Relaxed surfaces of BNb4As3 (P63/mmc)

Miller indices refer to the conventional cell with roughly a = 3.4 Å, c = 25.6 Å. A slab's termination, or an adsorbate's site, needn't be the most stable one. Unless it was free, the lattice is the bulk crystal's, which may come from another functional.

A (11-20) slab (42 As, 14 B and 56 Nb atoms), relaxed in PBEsol:
112
Lattice="5.836 0 0 0 25.7763 0 0 0 24.8882" pbc="T T F"
As 4.004 6.444 7.112
As 1.832 19.332 7.112
As 3.814 2.875 7.223
As 3.814 10.013 7.223
As 2.022 15.763 7.223
As 2.022 22.901 7.223
B 0 0 7.547
B 0 12.888 7.547
Nb 1.907 1.152 7.617
Nb 1.907 11.736 7.617
Nb 3.929 14.04 7.617
Nb 3.929 24.624 7.617
Nb 2.167 4.749 7.66
Nb 2.167 8.139 7.66
Nb 3.669 17.637 7.66
Nb 3.669 21.027 7.66
Nb 4.756 4.672 8.978
As 0.869 6.444 9.048
Nb 4.756 8.217 8.978
Nb 1.08 17.56 8.978
As 4.967 19.332 9.048
Nb 1.08 21.105 8.978
Nb 4.849 1.225 9.114
As 0.938 2.997 9.058
As 0.938 9.891 9.058
Nb 4.849 11.663 9.114
Nb 0.987 14.113 9.114
As 4.898 15.885 9.058
As 4.898 22.779 9.058
Nb 0.987 24.551 9.114
B 2.918 0 9.16
B 2.918 12.888 9.16
Nb 1.937 4.718 10.726
As 3.89 6.444 10.721
Nb 1.937 8.17 10.726
Nb 3.899 17.606 10.726
As 1.946 19.332 10.721
Nb 3.899 21.059 10.726
B 0 0 10.787
Nb 1.936 1.192 10.782
As 3.875 3.019 10.766
As 3.875 9.869 10.766
Nb 1.936 11.696 10.782
B 0 12.888 10.787
Nb 3.9 14.08 10.782
As 1.961 15.907 10.766
As 1.961 22.757 10.766
Nb 3.9 24.584 10.782
B 2.918 0 12.444
Nb 4.86 1.209 12.444
As 0.966 3.032 12.444
Nb 4.855 4.725 12.444
As 0.972 6.444 12.444
Nb 4.855 8.163 12.444
As 0.966 9.856 12.444
Nb 4.86 11.679 12.444
B 2.918 12.888 12.444
Nb 0.976 14.097 12.444
As 4.87 15.92 12.444
Nb 0.981 17.613 12.444
As 4.864 19.332 12.444
Nb 0.981 21.051 12.444
As 4.87 22.744 12.444
Nb 0.976 24.567 12.444
B 0 0 14.101
Nb 1.936 1.192 14.106
As 3.875 3.019 14.122
As 3.875 9.869 14.122
Nb 1.936 11.696 14.106
B 0 12.888 14.101
Nb 3.9 14.08 14.106
As 1.961 15.907 14.122
As 1.961 22.757 14.122
Nb 3.9 24.584 14.106
Nb 1.937 4.718 14.163
As 3.89 6.444 14.167
Nb 1.937 8.17 14.163
Nb 3.899 17.606 14.163
As 1.946 19.332 14.167
Nb 3.899 21.059 14.163
B 2.918 0 15.728
B 2.918 12.888 15.728
Nb 4.849 1.225 15.774
As 0.938 2.997 15.831
As 0.869 6.444 15.84
As 0.938 9.891 15.831
Nb 4.849 11.663 15.774
Nb 0.987 14.113 15.774
As 4.898 15.885 15.831
As 4.967 19.332 15.84
As 4.898 22.779 15.831
Nb 0.987 24.551 15.774
Nb 4.756 4.672 15.91
Nb 4.756 8.217 15.91
Nb 1.08 17.56 15.91
Nb 1.08 21.105 15.91
Nb 2.167 4.749 17.228
Nb 2.167 8.139 17.228
Nb 3.669 17.637 17.228
Nb 3.669 21.027 17.228
B 0 0 17.341
Nb 1.907 1.152 17.271
Nb 1.907 11.736 17.271
B 0 12.888 17.341
Nb 3.929 14.04 17.271
Nb 3.929 24.624 17.271
As 3.814 2.875 17.665
As 3.814 10.013 17.665
As 2.022 15.763 17.665
As 2.022 22.901 17.665
As 4.004 6.444 17.776
As 1.832 19.332 17.776

A (11-22) slab (42 As, 14 B and 56 Nb atoms), relaxed in PBEsol:
112
Lattice="5.836 0 0 0 25.9956 0 0 0 26.7836" pbc="T T F"
Nb 1.066 24.353 7.526
As 0.909 2.232 7.718
B 2.949 25.33 7.668
Nb 4.842 0.48 7.916
As 2.23 14.943 7.986
As 1.718 18.666 8.021
As 1.083 5.799 8.113
Nb 5.097 4.032 8.438
Nb 3.575 16.95 8.422
As 1.848 22.21 8.486
As 0.92 9.342 8.694
Nb 5.108 7.426 8.891
Nb 3.508 20.293 8.916
Nb 3.835 23.917 9.143
Nb 4.827 10.966 9.337
B 5.804 25.103 9.266
Nb 1.906 0.349 9.389
B 2.968 12.177 9.405
As 4.87 15.034 9.519
As 3.845 2.112 9.581
Nb 1.05 13.321 9.577
Nb 1.834 3.786 9.717
Nb 1.063 16.703 9.771
As 3.791 5.549 10.013
As 4.949 18.46 9.981
Nb 1.844 7.313 10.2
Nb 1.061 20.204 10.192
As 4.899 21.899 10.385
As 3.86 8.963 10.516
Nb 0.972 23.713 10.681
Nb 1.937 10.733 10.786
B 2.911 24.902 10.878
Nb 4.856 0.101 11.036
B 0.007 11.911 11.003
Nb 3.925 13.118 11.183
As 0.955 1.913 11.269
As 1.968 14.871 11.353
Nb 4.854 3.6 11.453
Nb 3.942 16.546 11.473
As 0.974 5.313 11.683
As 1.972 18.257 11.687
Nb 4.86 7.026 11.927
Nb 3.916 19.998 11.881
As 1.966 21.684 12.097
As 0.966 8.714 12.19
Nb 3.913 23.482 12.352
Nb 4.864 10.504 12.482
B 0.012 24.677 12.502
B 2.922 11.69 12.636
Nb 1.945 25.879 12.676
Nb 0.989 12.882 12.779
As 3.881 1.692 12.927
As 4.901 14.694 13.016
Nb 1.936 3.375 13.162
Nb 1.004 16.378 13.218
As 3.892 5.08 13.392
As 4.883 18.077 13.392
Nb 1.936 6.785 13.622
Nb 1.004 19.777 13.565
As 4.901 21.46 13.767
As 3.881 8.467 13.857
Nb 0.989 23.273 14.005
Nb 1.945 10.275 14.107
B 2.922 24.465 14.147
B 0.012 11.477 14.281
Nb 4.864 25.65 14.301
Nb 3.913 12.672 14.431
As 0.966 1.445 14.593
As 1.966 14.471 14.687
Nb 4.86 3.133 14.857
Nb 3.916 16.157 14.902
As 0.974 4.846 15.101
As 1.972 17.898 15.097
Nb 4.854 6.559 15.33
Nb 3.942 19.609 15.311
As 1.968 21.284 15.431
As 0.955 8.246 15.515
Nb 3.925 23.037 15.601
Nb 4.856 10.058 15.748
B 0.007 24.244 15.78
B 2.911 11.253 15.906
Nb 1.937 25.421 15.998
Nb 0.972 12.442 16.102
As 3.86 1.196 16.267
As 4.899 14.256 16.399
Nb 1.844 2.847 16.583
Nb 1.061 15.951 16.592
As 3.791 4.61 16.771
As 4.949 17.695 16.802
Nb 1.063 19.452 17.012
Nb 1.834 6.373 17.067
As 3.845 8.047 17.203
Nb 1.05 22.834 17.206
As 4.87 21.121 17.264
Nb 1.906 9.81 17.394
B 2.968 23.978 17.379
Nb 4.827 25.189 17.446
B 5.804 11.051 17.518
Nb 3.835 12.238 17.641
Nb 5.108 2.733 17.893
Nb 3.508 15.862 17.868
As 0.92 0.818 18.09
Nb 5.097 6.127 18.345
As 1.848 13.945 18.298
Nb 3.575 19.205 18.361
As 1.083 4.36 18.671
As 1.718 17.488 18.763
As 2.23 21.211 18.797
Nb 4.842 9.679 18.868
As 0.909 7.927 19.065
B 2.949 10.824 19.116
Nb 1.066 11.802 19.257

A (11-21) slab (42 As, 14 B and 56 Nb atoms), relaxed in PBEsol with the first 41 atoms held:
112
Lattice="5.836 0 0 2.918 25.8313 0 0 0 26.4302" pbc="T T F"
Nb 1.945 4.254 11.137
As 3.891 5.991 11.251
Nb 1.945 7.728 11.364
As 3.891 9.428 11.475
Nb 1.945 11.227 11.593
B 5.836 12.421 11.671
Nb 3.891 13.615 11.749
As 1.945 15.415 11.866
Nb 3.891 17.114 11.978
As 7.781 18.852 12.091
Nb 3.891 20.589 12.205
As 7.781 22.288 12.316
Nb 3.891 24.088 12.433
B 5.836 25.282 12.511
Nb 4.863 0.645 12.589
As 0.973 2.444 12.707
Nb 4.863 4.144 12.818
As 0.973 5.881 12.932
Nb 4.863 7.618 13.045
As 6.809 9.318 13.156
Nb 4.863 11.117 13.274
B 2.918 12.311 13.352
Nb 6.809 13.505 13.43
As 4.863 15.305 13.548
Nb 6.809 17.005 13.659
As 4.863 18.742 13.772
Nb 6.809 20.479 13.886
As 4.863 22.178 13.997
Nb 6.809 23.978 14.114
B 2.918 25.172 14.193
Nb 1.945 0.535 14.271
As 3.891 2.334 14.388
Nb 1.945 4.034 14.499
As 3.891 5.771 14.613
Nb 1.945 7.508 14.726
As 3.891 9.208 14.837
Nb 1.945 11.008 14.955
B 5.836 12.201 15.033
Nb 3.891 13.395 15.111
As 1.945 15.195 15.229
Nb 3.891 16.895 15.34
As 3.825 2.658 7.478
Nb 6.893 24.618 7.545
As 4.006 6.223 7.629
B 2.946 25.594 7.621
Nb 1.918 0.925 7.791
As 3.816 9.768 7.951
Nb 2.173 4.495 8.083
Nb 2.168 7.877 8.288
As 2.02 15.543 8.345
Nb 1.906 11.465 8.448
B 5.835 12.633 8.443
As 7.602 19.051 8.425
Nb 3.929 13.78 8.594
As 7.675 22.553 8.656
Nb 3.669 17.387 8.877
Nb 3.554 20.717 9.199
Nb 3.826 24.291 9.192
B 5.798 25.479 9.232
Nb 4.821 0.891 9.268
As 0.927 2.66 9.352
Nb 4.749 4.337 9.377
As 0.876 6.1 9.572
Nb 4.757 7.865 9.606
As 6.772 9.537 9.781
Nb 4.849 11.31 9.93
B 2.915 12.528 10.053
Nb 6.817 13.753 10.088
As 4.881 15.531 10.165
Nb 6.899 17.201 10.219
As 4.942 18.95 10.404
Nb 6.888 20.693 10.486
As 4.892 22.388 10.598
Nb 6.802 24.199 10.748
Nb 1.938 0.752 10.935
B 2.905 25.392 10.857
As 3.876 2.561 11.041
As 7.783 18.638 15.48
Nb 3.921 20.383 15.61
As 7.797 22.082 15.654
Nb 3.915 23.85 15.738
B 5.84 25.059 15.833
Nb 4.848 0.427 15.961
As 0.944 2.222 16.089
Nb 4.762 3.892 16.257
As 0.884 5.657 16.287
Nb 4.762 7.416 16.485
As 6.778 9.093 16.535
Nb 4.848 10.871 16.616
B 2.913 12.097 16.65
Nb 6.813 13.315 16.775
As 4.878 15.094 16.945
Nb 6.909 16.747 17.102
As 4.947 18.523 17.155
Nb 6.882 20.315 17.3
Nb 6.884 23.733 17.334
Nb 1.901 0.301 17.419
B 2.956 24.918 17.442
As 4.87 22.01 17.478
Nb 2.187 3.889 17.586
Nb 2.168 7.245 17.805
As 3.826 1.987 17.918
Nb 1.902 10.838 18.106
As 4.026 5.54 18.238
B 5.832 11.991 18.262
Nb 3.921 13.151 18.261
As 3.811 9.084 18.369
Nb 3.577 16.776 18.411
Nb 3.576 20.142 18.636
As 2.001 14.828 18.77
As 8.062 22.166 18.987
As 7.577 18.434 19.11

A (11-23) slab (42 As, 14 B and 56 Nb atoms), relaxed in PBEsol with the first 41 atoms held:
112
Lattice="5.836 0 0 2.918 26.2671 0 0 0 26.8513" pbc="T T F"
As 7.781 18.323 11.359
As 3.891 1.647 11.523
Nb 4.863 10.501 11.542
Nb 3.891 20.031 11.694
B 2.918 11.675 11.772
Nb 1.945 3.319 11.851
Nb 6.809 12.849 12.003
As 7.781 21.702 12.022
As 3.891 5.027 12.186
As 4.863 14.619 12.35
Nb 3.891 23.472 12.369
Nb 1.945 6.735 12.521
B 5.836 24.646 12.599
Nb 6.809 16.29 12.677
As 3.891 8.407 12.848
Nb 7.781 25.82 12.829
As 4.863 17.999 13.012
As 0.973 1.323 13.176
Nb 1.945 10.177 13.195
Nb 6.809 19.707 13.347
B 5.836 11.351 13.426
Nb 4.863 2.995 13.504
Nb 3.891 12.525 13.656
As 4.863 21.378 13.675
As 0.973 4.703 13.839
As 1.945 14.295 14.003
Nb 6.809 23.148 14.022
Nb 4.863 6.411 14.174
Nb 3.891 15.966 14.331
B 2.918 24.322 14.252
As 0.973 8.083 14.502
Nb 4.863 25.496 14.483
As 7.781 17.674 14.666
As 3.891 0.999 14.83
Nb 4.863 9.852 14.849
Nb 3.891 19.383 15.001
B 2.918 11.027 15.079
Nb 1.945 2.67 15.157
Nb 6.809 12.201 15.309
As 7.781 21.054 15.328
As 3.891 4.379 15.492
As 2.199 15.276 7.404
Nb 6.893 24.629 7.58
As 7.517 18.975 7.719
B 2.95 25.583 7.778
As 3.832 2.207 8.022
Nb 3.547 17.243 8
Nb 1.921 0.445 8.102
Nb 4.773 11.328 8.392
As 7.665 22.442 8.423
As 4.066 5.695 8.57
B 2.915 12.334 8.577
Nb 3.49 20.514 8.733
Nb 2.183 3.965 8.826
Nb 6.858 13.498 8.861
As 4.857 15.237 8.913
Nb 3.828 24.089 9.175
As 3.982 9.157 9.261
Nb 6.88 16.887 9.325
B 5.801 25.263 9.369
Nb 4.828 0.221 9.559
Nb 2.288 7.246 9.565
As 4.933 18.631 9.671
As 0.941 1.973 9.871
Nb 1.992 10.829 9.969
Nb 6.879 20.354 10.007
Nb 4.763 3.623 10.112
B 5.859 11.981 10.169
As 4.877 22.014 10.317
Nb 3.93 13.187 10.409
As 0.888 5.34 10.513
As 1.963 14.925 10.727
Nb 6.798 23.796 10.709
Nb 4.787 7.065 10.825
Nb 3.913 16.606 10.99
B 2.906 24.966 10.969
As 6.788 8.741 11.15
Nb 4.858 26.141 11.199
Nb 3.908 22.808 15.617
As 4.868 13.965 15.717
Nb 1.917 6.092 15.867
B 5.836 24 15.862
Nb 6.872 15.636 16.02
As 3.867 7.775 16.121
Nb 7.768 25.171 16.146
As 4.923 17.368 16.342
Nb 1.903 9.514 16.442
As 0.957 0.675 16.52
B 5.81 10.718 16.683
Nb 6.869 19.092 16.707
Nb 4.763 2.298 16.881
Nb 3.839 11.87 16.886
As 4.852 20.742 17.083
As 0.891 4.048 17.169
Nb 6.869 22.494 17.185
Nb 3.484 15.478 17.287
B 2.948 23.648 17.445
Nb 4.788 5.811 17.525
As 1.839 13.535 17.596
Nb 4.818 24.856 17.576
As 0.969 7.468 17.94
Nb 4.808 9.199 17.988
Nb 3.553 18.743 18.028
Nb 2.278 2.162 18.191
As 3.839 0.172 18.3
B 2.916 10.364 18.277
As 7.519 17.017 18.306
Nb 6.894 11.365 18.465
As 8.05 20.714 18.615
Nb 2.284 5.467 18.831
As 4.117 3.712 19.101
As 3.63 7.431 19.446

A (10-17) slab (60 As, 20 B and 80 Nb atoms), relaxed in PBEsol:
160
Lattice="6.7388 0 0 1.6847 32.8883 0 0 0 26.2149" pbc="T T F"
B 1.686 32.7 7.605
As 1.685 11.942 8.119
As 5.054 11.942 8.119
As 3.37 7.442 8.201
As 6.738 7.441 8.211
As 1.695 2.94 8.351
As 5.045 2.938 8.35
Nb 3.429 26.185 8.44
Nb 6.68 26.191 8.437
As 1.687 28.07 8.395
As 5.053 28.18 8.41
Nb 1.68 30.695 8.364
Nb 5.054 30.805 8.382
As 3.374 23.601 8.512
As 6.736 23.609 8.512
B 1.685 15.481 8.551
B 5.055 15.482 8.551
As 1.685 19.076 8.646
Nb 1.678 21.639 8.581
Nb 5.061 21.632 8.581
Nb 1.686 9.353 8.743
Nb 5.053 9.354 8.743
Nb 3.37 13.921 8.679
Nb 6.739 13.921 8.678
Nb 3.369 16.992 8.743
Nb 6.74 16.992 8.744
As 5.054 19.072 8.652
Nb 3.37 4.847 8.864
Nb 6.738 4.832 8.853
Nb 1.632 0.278 8.96
Nb 5.105 0.277 8.961
B 3.363 31.041 9.745
B 6.742 31.042 9.749
As 3.369 10.162 10.461
As 6.739 10.162 10.459
Nb 1.684 24.347 10.5
Nb 5.056 24.347 10.504
Nb 3.381 28.901 10.463
Nb 6.726 28.902 10.462
As 1.681 5.647 10.607
As 5.058 5.648 10.608
As 3.369 1.142 10.74
Nb 3.369 19.808 10.65
Nb 6.74 19.807 10.65
As 6.739 1.125 10.763
Nb 1.685 12.174 10.824
Nb 5.054 12.174 10.824
Nb 3.369 7.623 10.872
Nb 6.739 7.625 10.876
B 3.369 13.697 10.871
B 6.739 13.697 10.87
Nb 1.685 15.234 10.886
Nb 5.054 15.234 10.886
As 3.37 26.287 10.892
As 6.739 26.286 10.891
Nb 1.687 3.101 11.015
Nb 5.052 3.101 11.014
As 1.681 21.782 11.043
As 5.058 21.779 11.043
As 3.369 17.273 11.21
As 6.739 17.273 11.212
Nb 1.684 31.394 11.231
Nb 5.053 31.406 11.228
B 1.685 29.233 11.958
B 5.053 29.251 11.961
As 1.686 8.362 12.721
As 5.053 8.362 12.72
Nb 1.685 27.121 12.762
Nb 5.054 27.128 12.758
As 6.739 3.844 12.915
As 3.369 3.852 12.913
Nb 6.739 22.549 12.875
Nb 3.37 22.555 12.865
Nb 1.686 18.022 13.02
Nb 5.053 18.022 13.02
Nb 3.369 10.38 13.11
Nb 6.739 10.378 13.11
B 1.685 11.913 13.107
B 5.054 11.913 13.107
Nb 3.369 13.448 13.105
Nb 6.739 13.447 13.105
As 1.682 24.48 13.102
As 5.058 24.482 13.103
As 3.372 32.236 13.113
As 6.735 32.233 13.112
Nb 1.683 5.805 13.195
Nb 5.056 5.804 13.195
Nb 3.369 1.278 13.34
Nb 6.738 1.271 13.35
As 3.369 19.983 13.3
As 6.739 19.975 13.302
As 1.684 15.465 13.494
As 5.055 15.465 13.494
Nb 3.369 29.594 13.453
Nb 6.739 29.587 13.457
B 3.369 27.482 14.257
B 6.74 27.464 14.254
As 3.369 6.554 15.003
As 6.739 6.554 15.005
Nb 3.371 25.322 14.984
Nb 6.74 25.309 14.987
As 1.688 2.045 15.172
As 5.05 2.048 15.172
Nb 1.682 20.726 15.2
Nb 5.057 20.725 15.201
Nb 1.684 8.593 15.328
Nb 5.054 8.593 15.329
B 3.369 10.13 15.345
B 6.739 10.13 15.344
Nb 3.369 16.202 15.339
Nb 6.739 16.204 15.343
As 1.684 30.429 15.323
As 5.054 30.429 15.324
Nb 1.684 11.653 15.391
Nb 5.054 11.653 15.391
As 3.37 22.702 15.452
As 6.739 22.685 15.475
Nb 3.368 4.019 15.565
Nb 6.739 4.019 15.565
As 1.688 18.18 15.608
As 5.05 18.179 15.607
Nb 3.37 32.368 15.715
Nb 6.737 32.368 15.711
As 3.369 13.665 15.756
As 6.739 13.664 15.754
Nb 1.673 27.814 15.752
Nb 5.067 27.813 15.753
B 1.691 25.674 16.47
B 5.051 25.673 16.466
Nb 1.737 23.549 17.255
Nb 5.003 23.55 17.254
Nb 3.37 18.995 17.362
Nb 6.738 18.98 17.351
Nb 3.368 6.835 17.471
Nb 6.74 6.835 17.472
Nb 3.369 9.906 17.537
Nb 6.739 9.905 17.535
Nb 1.684 14.474 17.472
Nb 5.055 14.473 17.472
Nb 1.691 2.188 17.634
Nb 5.047 2.195 17.634
As 1.684 4.751 17.569
As 5.054 4.755 17.563
As 3.373 0.218 17.703
As 6.735 0.226 17.703
B 1.685 8.346 17.664
B 5.054 8.345 17.664
Nb 6.739 25.91 17.833
As 6.74 28.536 17.805
As 3.367 28.646 17.82
Nb 1.625 30.53 17.775
Nb 5.113 30.524 17.777
As 1.675 20.887 17.864
As 5.063 20.889 17.865
Nb 3.374 26.02 17.851
As 3.37 16.386 18.004
As 6.738 16.385 18.014
As 1.684 11.885 18.096
As 5.054 11.885 18.096
B 3.368 24.015 18.61
